Relaxed structures from a DFT study of randomly placed Al atoms on Ti sites in TiAl (P4/mmm); 5.9 per 100 lattice sites, or 12% of the Ti sites

They can include metastable forms, forms that only their symmetry keeps from distorting, and reference structures, such as a clean host or a free molecule. Many lattices were held, and may come from another functional. Learned potentials proposed many of the starting structures, and made any amorphous part.

A periodic cell (114 Al and 90 Ti atoms), relaxed in PBEsol with the lattice free:
204
Lattice="-0.0187 11.1713 -8.0914 -13.9619 -2.7708 -4.0474 -5.599 8.389 12.1385" pbc="T T T"
Al -13.97 8.394 -12.129
Ti -12.608 6.966 -10.097
Ti -9.768 9.768 -10.102
Al -13.97 5.593 -8.109
Al -11.188 5.596 -8.145
Al -13.953 8.407 -8.072
Al -11.194 8.387 -8.125
Al -8.396 8.385 -8.119
Al -5.617 8.381 -8.065
Al -13.959 11.185 -8.084
Al -5.577 11.175 -8.084
Al -2.81 11.172 -8.075
Ti -12.571 1.501 -6.09
Al -12.563 4.214 -6.079
Ti -9.851 4.249 -6.074
Ti -12.545 6.919 -6.076
Ti -15.373 7.013 -6.104
Al -9.815 6.979 -6.068
Ti -7.094 6.997 -6.06
Ti -15.379 9.809 -6.052
Ti -12.518 9.799 -6.061
Al -9.781 9.771 -6.059
Ti -7.044 9.832 -6.061
Ti -4.19 9.763 -6.09
Ti -9.778 12.508 -6.06
Ti -1.402 12.555 -6.078
Ti -4.236 6.908 -6.042
Ti -1.417 9.791 -6.015
Ti -12.586 12.607 -6.035
Ti -4.204 12.581 -6.035
Al -13.961 0.024 -4.075
Al -13.97 8.391 -4.064
Al -5.623 8.391 -4.053
Al -2.804 8.367 -4.052
Al -5.597 11.178 -4.068
Al -11.154 0.047 -4.043
Al -13.968 2.798 -4.043
Al -11.156 2.802 -4.048
Al -8.394 2.811 -4.048
Al -5.593 2.801 -3.999
Al -13.976 5.613 -4.032
Al -11.189 5.594 -3.998
Al -8.392 5.586 -4.044
Al -5.63 5.602 -4.034
Al -2.797 5.589 -4.025
Al -11.196 8.381 -4.008
Al -8.395 8.394 -3.996
Al -16.786 11.199 -4.046
Al -13.964 11.194 -4.042
Al -11.191 11.195 -4.013
Al -8.383 11.191 -4.039
Al -2.813 11.177 -4.036
Al -11.19 13.98 -4.04
Al -2.807 13.965 -4.037
Ti -12.525 -1.356 -2.059
Ti -15.359 4.191 -2.056
Ti -6.978 4.175 -2.069
Ti -1.449 4.155 -2.056
Ti -4.188 6.964 -2.073
Ti -9.849 15.344 -2.056
Ti -6.97 -1.362 -1.988
Ti -15.36 1.392 -2.014
Ti -9.768 1.381 -2.012
Ti -4.196 1.449 -2.046
Ti -12.584 1.451 -2.047
Ti -9.802 4.225 -2.042
Ti -15.385 7.012 -1.976
Ti -12.593 6.968 -2.028
Ti -9.799 7.005 -1.959
Ti -7.008 7.004 -1.995
Ti -1.322 6.977 -2.007
Ti -15.395 9.817 -2.046
Ti -12.599 9.798 -2.01
Ti -9.812 9.753 -1.979
Ti -4.188 9.753 -2.019
Ti -7.003 9.89 -2.008
Ti -9.701 12.547 -2.005
Ti -15.354 12.603 -2.031
Ti -12.577 12.625 -2.02
Al -6.991 12.618 -2.021
Ti -4.28 12.573 -2.022
Ti -7 15.387 -1.99
Ti -6.97 1.417 -1.94
Ti -12.592 4.198 -1.942
Ti -4.209 4.215 -1.932
Al -11.177 0.022 -0.009
Al -8.372 0.014 -0.006
Al -13.977 2.808 0.01
Al -11.171 2.794 0.011
Al -8.39 2.819 0.005
Al -5.58 2.816 0.012
Al -2.776 2.772 -0.007
Al -16.783 5.595 -0.019
Al -13.999 5.603 0.014
Al -11.185 5.6 0.016
Al -8.392 5.585 0.004
Al -5.6 5.606 0.003
Al -2.785 5.594 -0.008
Al -16.794 8.42 -0.03
Al -14.003 8.404 -0.006
Al -11.195 8.388 0.006
Al -8.396 8.412 0.011
Al -5.598 8.392 -0.014
Al -2.793 8.37 -0.018
Al -16.774 11.182 -0.004
Al -13.989 11.216 -0.009
Al -11.185 11.204 -0.01
Al -8.408 11.158 -0.003
Al -5.575 11.159 -0.012
Al -2.808 11.176 -0.012
Al -16.792 14 -0.017
Al -13.984 13.999 -0.012
Al -11.192 13.994 -0.007
Al -8.428 14.027 -0.009
Al -5.567 14.013 -0.005
Al -8.454 16.733 -0.011
Al -5.582 16.729 -0.015
Al -16.802 16.776 0.002
Al -11.182 16.775 0.014
Ti -7.005 7.002 1.95
Ti -12.59 9.788 1.942
Ti -9.698 12.59 1.934
Ti -15.41 15.413 1.948
Ti -15.337 1.425 2.027
Ti -6.966 1.446 1.955
Ti -15.392 4.201 2.035
Ti -12.578 4.229 2.023
Ti -9.781 4.177 2.012
Ti -4.168 4.207 1.99
Ti -15.461 7.004 1.956
Ti -12.615 7.021 2.005
Ti -9.8 6.982 2.046
Ti -18.212 9.741 2.013
Ti -15.363 9.822 2.025
Ti -9.821 9.81 2.03
Ti -4.177 9.761 1.951
Ti -6.983 9.86 2.01
Ti -4.3 12.547 2.018
Ti -18.156 12.565 1.957
Ti -12.546 12.568 2.045
Al -7.002 12.601 2.014
Ti -12.623 15.392 2.009
Ti -7.006 15.374 1.976
Al -7.029 18.129 2.019
Ti -6.977 4.221 2.063
Ti -4.208 6.994 2.063
Ti -15.383 12.639 2.061
Ti -9.857 15.35 2.078
Ti -4.158 15.357 2.053
Al -16.775 2.838 4.049
Al -8.382 2.817 4.031
Al -5.58 2.826 4.039
Al -14.004 5.617 4.005
Al -11.178 5.611 4.04
Al -8.395 5.599 4.04
Al -5.594 5.6 4.043
Al -13.987 8.407 3.97
Al -11.179 8.409 4.023
Al -8.408 8.418 4.042
Al -5.621 8.392 3.981
Al -16.76 11.181 4.028
Al -13.985 11.204 4.048
Al -11.181 11.196 3.992
Al -13.984 13.977 4.049
Al -11.214 13.981 4.047
Al -13.969 2.845 4.067
Al -16.779 5.62 4.055
Al -2.798 5.597 4.055
Al -16.77 8.414 4.052
Al -8.399 11.186 4.061
Al -5.63 11.178 4.057
Al -8.407 13.973 4.05
Al -5.628 13.963 4.066
Al -8.413 16.744 4.07
Al -5.619 16.754 4.05
Ti -18.271 4.224 6.03
Ti -4.128 4.208 6.059
Ti -15.412 4.26 6.089
Ti -12.59 4.305 6.078
Ti -18.079 7.042 6.133
Al -15.344 6.994 6.067
Al -12.556 7.037 6.069
Ti -9.765 6.991 6.081
Al -7.007 6.986 6.06
Ti -4.287 7.045 6.067
Ti -15.278 9.729 6.074
Ti -6.935 9.714 6.074
Al -12.565 9.814 6.07
Al -4.22 9.776 6.063
Ti -9.847 9.889 6.08
Ti -12.521 12.538 6.068
Al -9.819 12.582 6.078
Ti -7.114 12.572 6.116
Ti -6.981 15.389 6.057
Al -13.966 5.627 8.116
Al -11.165 8.409 8.128
Al -8.432 8.425 8.065
Al -5.579 8.411 8.121
Al -8.391 11.158 8.103
Al -5.614 11.181 8.122
Al -5.62 13.955 8.059
Al -13.951 8.411 8.163
Ti -9.718 6.994 10.096
Ti -6.971 9.678 10.09

A periodic cell (114 Al and 90 Ti atoms), relaxed in PBEsol with the lattice free:
204
Lattice="-0.003 8.3501 -12.1649 -13.9593 -2.7882 -4.0617 -5.5835 11.1532 8.1222" pbc="T T T"
Ti -12.568 6.89 -14.189
Ti -9.761 6.98 -14.164
Al -8.367 5.548 -12.153
Al -13.969 8.337 -12.19
Al -11.168 8.352 -12.185
Al -13.963 5.573 -12.121
Al -11.155 5.581 -12.112
Al -5.587 8.341 -12.144
Al -2.775 8.334 -12.138
Al -8.384 8.36 -12.149
Al -12.575 9.773 -10.153
Ti -7 9.769 -10.154
Ti -12.623 12.515 -10.203
Ti -9.761 4.102 -10.127
Ti -12.556 4.24 -10.062
Ti -15.386 6.929 -10.135
Ti -4.173 6.874 -10.14
Ti -9.755 6.95 -10.137
Ti -6.974 6.981 -10.146
Ti -1.307 6.952 -10.105
Ti -12.568 7.066 -10.135
Ti -15.287 9.708 -10.147
Ti -4.201 9.731 -10.124
Ti -1.418 9.736 -10.116
Ti -9.851 9.762 -10.137
Ti -15.457 12.525 -10.126
Al -13.929 -0.009 -8.087
Al -13.942 2.786 -8.084
Al -11.179 2.791 -8.086
Al -8.367 2.789 -8.084
Al -2.772 5.528 -8.12
Al -13.97 5.581 -8.115
Al -11.155 5.588 -8.114
Al -8.355 5.561 -8.123
Al -5.561 5.55 -8.093
Al -0.001 5.558 -8.098
Al -2.787 8.326 -8.114
Al -13.972 8.371 -8.085
Al -11.181 8.371 -8.101
Al -8.379 8.357 -8.134
Al -5.589 8.351 -8.126
Al -16.745 11.143 -8.067
Al -13.969 11.144 -8.119
Al -2.795 11.14 -8.091
Al -11.193 11.177 -8.132
Al -8.409 11.173 -8.142
Al -5.584 11.155 -8.117
Al -16.739 13.936 -8.093
Al -13.975 13.924 -8.111
Al -11.188 13.915 -8.094
Al -8.384 13.936 -8.07
Al -5.582 13.94 -8.113
Ti -9.784 9.746 -6.18
Ti -6.987 12.523 -6.169
Ti -12.563 1.379 -6.077
Ti -15.367 4.16 -6.086
Ti -12.563 4.212 -6.093
Ti -9.752 4.17 -6.089
Ti -6.932 4.179 -6.089
Al -1.364 4.164 -6.056
Ti -15.37 6.941 -6.083
Ti -1.382 6.875 -6.081
Ti -12.578 7.002 -6.104
Ti -9.762 6.969 -6.062
Ti -6.973 6.973 -6.073
Ti -4.19 6.953 -6.124
Ti -15.362 9.73 -6.067
Ti -4.209 9.745 -6.094
Ti -7.004 9.761 -6.077
Ti -15.307 12.527 -6.115
Al -12.582 12.538 -6.069
Al -18.126 15.338 -6.057
Ti -15.399 15.34 -6.052
Ti -9.753 15.337 -6.104
Al -4.203 15.324 -6.071
Ti -12.574 18.098 -6.077
Ti -9.786 1.4 -6.02
Ti -4.093 4.165 -6.005
Ti -12.549 9.833 -6.02
Ti -9.851 12.541 -6.007
Ti -18.13 12.629 -5.985
Ti -4.176 12.61 -6.04
Ti -12.533 15.246 -6.036
Ti -6.929 15.304 -6.014
Al -13.962 2.792 -4.056
Al -11.173 2.801 -4.054
Al -8.363 2.787 -4.056
Al -5.578 2.753 -4.071
Al -13.968 5.574 -4.059
Al -11.172 5.581 -4.064
Al -8.364 5.575 -4.063
Al -5.568 5.574 -4.066
Al -2.806 8.34 -4.062
Al -16.768 8.364 -4.064
Al -13.964 8.375 -4.055
Al -11.169 8.372 -4.098
Al -8.37 8.379 -4.086
Al -5.585 8.364 -4.053
Al -16.77 11.142 -4.083
Al -8.389 11.146 -4.114
Al -5.598 11.144 -4.084
Al -2.795 11.148 -4.059
Al -8.386 13.913 -4.113
Al -11.158 16.706 -4.062
Al -8.347 16.716 -4.054
Al -5.582 19.488 -4.052
Al -13.957 -0.031 -4.049
Al -11.166 -0.021 -4.043
Al -8.374 -0.018 -4.05
Al -2.79 2.762 -4.031
Al -2.782 5.578 -4.027
Al -13.978 11.155 -4.036
Al -11.176 11.157 -4.026
Al -16.734 13.942 -4.025
Al -13.961 13.926 -4.03
Al -11.17 13.925 -4.016
Al -5.581 13.927 -4.037
Al -5.562 16.721 -4.016
Ti -12.561 1.374 -2.09
Ti -1.412 1.407 -2.076
Ti -4.15 4.149 -2.082
Ti -12.556 6.946 -2.07
Ti -6.991 6.967 -2.079
Ti -9.781 7.061 -2.087
Ti -12.496 9.743 -2.065
Ti -4.173 9.749 -2.058
Ti -4.27 12.547 -2.065
Ti -7.022 15.244 -2.094
Ti -15.333 1.378 -2.036
Ti -9.779 1.418 -2.018
Ti -6.978 1.388 -2.015
Ti -4.202 1.362 -2.004
Ti -15.428 4.184 -2.035
Ti -12.601 4.159 -2.005
Ti -9.761 4.216 -2.047
Ti -6.954 4.175 -2.04
Ti -1.385 4.174 -1.957
Ti -15.325 6.995 -2.018
Ti -4.214 6.963 -1.973
Ti -18.161 9.717 -2.046
Ti -15.373 9.832 -2.026
Al -9.758 9.782 -2.037
Ti -7.023 9.824 -2.026
Al -15.39 12.54 -1.999
Ti -9.77 12.524 -2.046
Al -7.018 12.53 -2.034
Ti -18.142 12.568 -2.039
Ti -12.463 15.324 -2.026
Al -9.744 15.289 -2.013
Ti -12.686 12.528 -1.947
Al -8.382 5.592 -0.056
Al -13.99 2.791 -0.024
Al -11.17 2.817 -0.024
Al -8.387 2.825 0.012
Al -5.581 2.795 0.01
Al -2.798 2.769 0.01
Al -16.745 5.568 -0.024
Al -13.992 5.564 -0.022
Al -11.174 5.579 -0.049
Al -5.588 5.554 -0.031
Al -2.805 5.561 0.006
Al -16.742 8.371 0.005
Al -13.957 8.378 -0.035
Al -11.163 8.362 -0.016
Al -8.387 8.381 -0.027
Al -5.594 8.393 -0.045
Al -2.802 8.372 0.004
Al -16.775 11.143 0.021
Al -13.959 11.125 0.027
Al -11.183 11.129 0.024
Al -5.588 11.154 0.011
Al -11.157 13.91 0.027
Al -8.363 13.922 0.043
Al -5.599 13.932 -0.005
Al -8.384 11.151 0.058
Ti -9.785 4.271 2.007
Ti -6.97 4.256 2.037
Ti -18.104 6.893 1.989
Al -12.562 6.932 2.023
Ti -15.288 7.01 2.031
Al -9.77 6.984 2.042
Al -6.996 6.991 2.008
Ti -4.278 6.963 1.951
Ti -6.97 9.732 1.985
Ti -15.355 9.802 2.002
Ti -12.609 12.512 2.019
Ti -9.78 12.503 1.992
Ti -4.168 4.181 2.053
Ti -18.151 9.703 2.081
Ti -12.571 9.654 2.052
Ti -9.78 9.692 2.095
Ti -4.156 9.735 2.074
Ti -6.968 12.606 2.123
Al -2.799 5.571 4.042
Al -16.728 8.359 4.046
Al -11.176 8.348 4.114
Al -13.968 8.356 4.104
Al -8.342 8.375 4.11
Al -5.586 8.359 4.056
Al -11.172 11.131 4.061
Al -8.375 11.128 4.054
Al -5.573 11.132 4.069
Ti -9.756 9.758 6.119
Ti -6.938 9.779 6.111

A periodic cell (114 Al and 90 Ti atoms), relaxed in PBEsol with the lattice free:
204
Lattice="11.1622 8.3824 -4.0652 -5.5764 11.1553 8.0998 8.3607 -2.7976 12.1589" pbc="T T T"
Ti 9.818 9.773 -2.087
Ti 9.669 6.966 -1.977
Al 0.002 0.007 0.005
Al 2.776 2.787 0.026
Al 5.574 5.575 0.016
Al 8.363 5.572 0.014
Al 5.557 8.373 0.002
Al 8.383 8.388 0.002
Al 11.147 8.39 -0.011
Al 8.378 11.158 0.016
Al 8.35 13.962 0.003
Ti 6.986 9.736 1.914
Ti 1.442 1.408 2.031
Ti 1.353 4.2 2.018
Ti 4.163 4.153 2.001
Ti 6.979 4.237 2.041
Ti 9.785 4.171 1.99
Ti 1.392 7.015 2.039
Ti 4.179 6.971 2.014
Ti 9.75 6.976 1.977
Ti 12.538 6.98 2.03
Ti 12.56 9.758 2.023
Ti 9.743 12.663 2.006
Ti 7 15.302 2.003
Ti 4.197 1.374 2.088
Ti 6.967 6.998 2.104
Ti 4.199 9.778 2.074
Ti 9.771 9.789 2.069
Ti 6.922 12.485 2.09
Al 2.783 -0.018 4.046
Al -0.015 5.593 4.025
Al 11.162 5.568 4.047
Al -0.012 8.403 4.032
Al 5.557 8.378 4.047
Al 8.376 8.382 4.039
Al 13.961 8.366 4.046
Al 2.778 11.196 4.047
Al 5.551 11.168 4
Al 8.365 11.177 4.04
Al 5.558 13.943 4.045
Al 8.308 13.919 4.042
Al -0.017 2.788 4.059
Al 2.786 2.788 4.052
Al 5.588 2.796 4.052
Al 8.382 2.812 4.063
Al 2.77 5.586 4.051
Al 5.56 5.589 4.066
Al 8.38 5.588 4.063
Al 13.955 5.584 4.055
Al 2.782 8.391 4.061
Al 11.151 8.376 4.056
Al 11.152 11.179 4.051
Al 2.792 13.961 4.09
Al 5.569 16.729 4.083
Ti 7.001 1.396 6.024
Ti 9.766 12.667 6.033
Ti 7.067 15.344 6.041
Al 9.759 15.364 6.042
Ti 4.204 1.382 6.08
Ti 12.592 4.088 6.095
Ti 1.402 4.156 6.062
Ti 4.172 4.187 6.069
Ti 6.97 4.187 6.084
Ti 9.782 4.214 6.081
Al -1.426 7.004 6.072
Ti 1.282 6.967 6.075
Ti 4.129 6.971 6.076
Ti 9.774 6.968 6.073
Ti 12.531 6.953 6.058
Ti 15.317 6.99 6.098
Ti 6.961 7.053 6.072
Ti -1.43 9.76 6.093
Ti 1.433 9.768 6.059
Ti 4.268 9.823 6.077
Al 6.965 9.766 6.077
Ti 9.693 9.789 6.077
Ti 12.58 9.758 6.068
Al -1.349 12.519 6.098
Al 4.167 12.546 6.088
Ti 6.894 12.467 6.085
Ti 4.231 15.274 6.116
Ti 1.387 15.441 6.05
Ti 6.912 18.159 6.068
Ti 1.404 12.573 6.161
Al 5.589 -0.018 8.075
Al 8.415 -0.012 8.077
Al 2.792 2.779 8.105
Al 5.589 2.789 8.064
Al 8.392 2.794 8.066
Al 11.168 2.773 8.139
Al 13.961 2.767 8.089
Al 0.007 5.553 8.089
Al 2.766 5.58 8.093
Al 5.563 5.58 8.094
Al 8.369 5.578 8.097
Al 11.171 5.564 8.096
Al 13.96 5.576 8.074
Al 16.741 5.596 8.09
Al -2.862 8.397 8.079
Al 0.019 8.411 8.084
Al 2.773 8.372 8.083
Al 5.562 8.361 8.112
Al 8.358 8.366 8.106
Al 11.173 8.374 8.077
Al 13.952 8.367 8.075
Al 16.741 8.369 8.094
Al -2.802 11.134 8.124
Al 0.014 11.137 8.127
Al 2.793 11.15 8.117
Al 5.576 11.149 8.149
Al 8.372 11.182 8.088
Al 11.163 11.18 8.065
Al 13.955 11.155 8.058
Al 0.016 13.96 8.126
Al 2.791 13.97 8.114
Al 5.601 13.953 8.102
Al 8.369 13.951 8.085
Al 11.144 13.955 8.089
Al 5.592 16.728 8.075
Al 8.358 16.743 8.096
Ti 9.768 9.767 10.008
Ti 6.95 12.541 10.038
Ti 7.02 -1.377 10.105
Ti 4.272 1.386 10.073
Al 6.977 1.377 10.109
Ti 9.675 1.407 10.129
Ti 6.987 4.113 10.118
Ti 12.637 4.148 10.109
Ti 1.4 4.175 10.128
Ti 4.181 4.169 10.126
Ti 9.786 4.216 10.128
Al 15.335 4.214 10.134
Ti 1.295 6.979 10.108
Ti 4.138 6.96 10.132
Ti 6.952 6.964 10.089
Ti 12.519 6.961 10.093
Ti -1.41 9.689 10.096
Al 15.329 9.734 10.122
Ti 1.427 9.762 10.145
Ti 4.207 9.769 10.094
Ti 1.413 12.572 10.095
Ti 9.754 12.573 10.134
Ti 12.559 12.593 10.075
Ti 7.019 15.336 10.125
Ti 9.747 18.127 10.069
Ti 12.508 1.294 10.206
Ti 9.755 6.99 10.156
Ti 15.323 6.972 10.159
Ti 7 9.76 10.227
Ti 12.616 9.789 10.151
Ti 4.201 12.557 10.217
Ti 9.788 15.375 10.182
Al 5.572 2.758 12.15
Al 11.139 2.786 12.145
Al 2.778 5.561 12.136
Al 5.57 5.562 12.138
Al 8.357 5.587 12.148
Al 2.79 8.37 12.142
Al 8.373 8.362 12.132
Al 11.166 8.376 12.116
Al 0.014 11.14 12.145
Al 5.596 11.155 12.141
Al 8.395 11.178 12.087
Al 11.15 11.183 12.074
Al 8.394 13.946 12.14
Al 11.17 13.949 12.108
Al 13.943 13.945 12.103
Al 5.612 13.956 12.14
Al 11.171 16.772 12.128
Al 8.368 -0.008 12.167
Al 8.363 2.785 12.176
Al 11.168 5.586 12.154
Al 5.581 8.345 12.158
Al -0.004 8.375 12.157
Al 13.915 8.356 12.172
Al 2.811 11.141 12.167
Al 13.94 11.166 12.162
Ti 6.968 4.177 14.111
Ti 4.139 6.943 14.143
Ti 1.369 6.967 14.108
Ti 9.763 7.06 14.143
Ti 7.066 9.812 14.104
Ti 12.467 9.829 14.098
Ti 9.852 15.368 14.098
Ti 4.175 4.08 14.208
Ti 6.943 6.964 14.213
Ti 4.239 9.733 14.182
Ti 1.417 9.754 14.226
Al 9.768 9.796 14.162
Al 7.001 12.528 14.183
Ti 9.748 12.517 14.161
Ti 4.261 12.56 14.155
Al 12.55 12.579 14.17
Al 12.544 15.39 14.158
Ti 6.874 1.403 14.258
Al 5.54 5.577 16.196
Al 2.815 8.369 16.191
Al 5.584 8.351 16.183
Al 8.374 8.383 16.207
Al 5.612 11.137 16.208
Al 11.167 13.95 16.207
Al 8.378 11.144 16.256
Ti 4.058 6.978 18.23
Ti 4.31 9.746 18.234
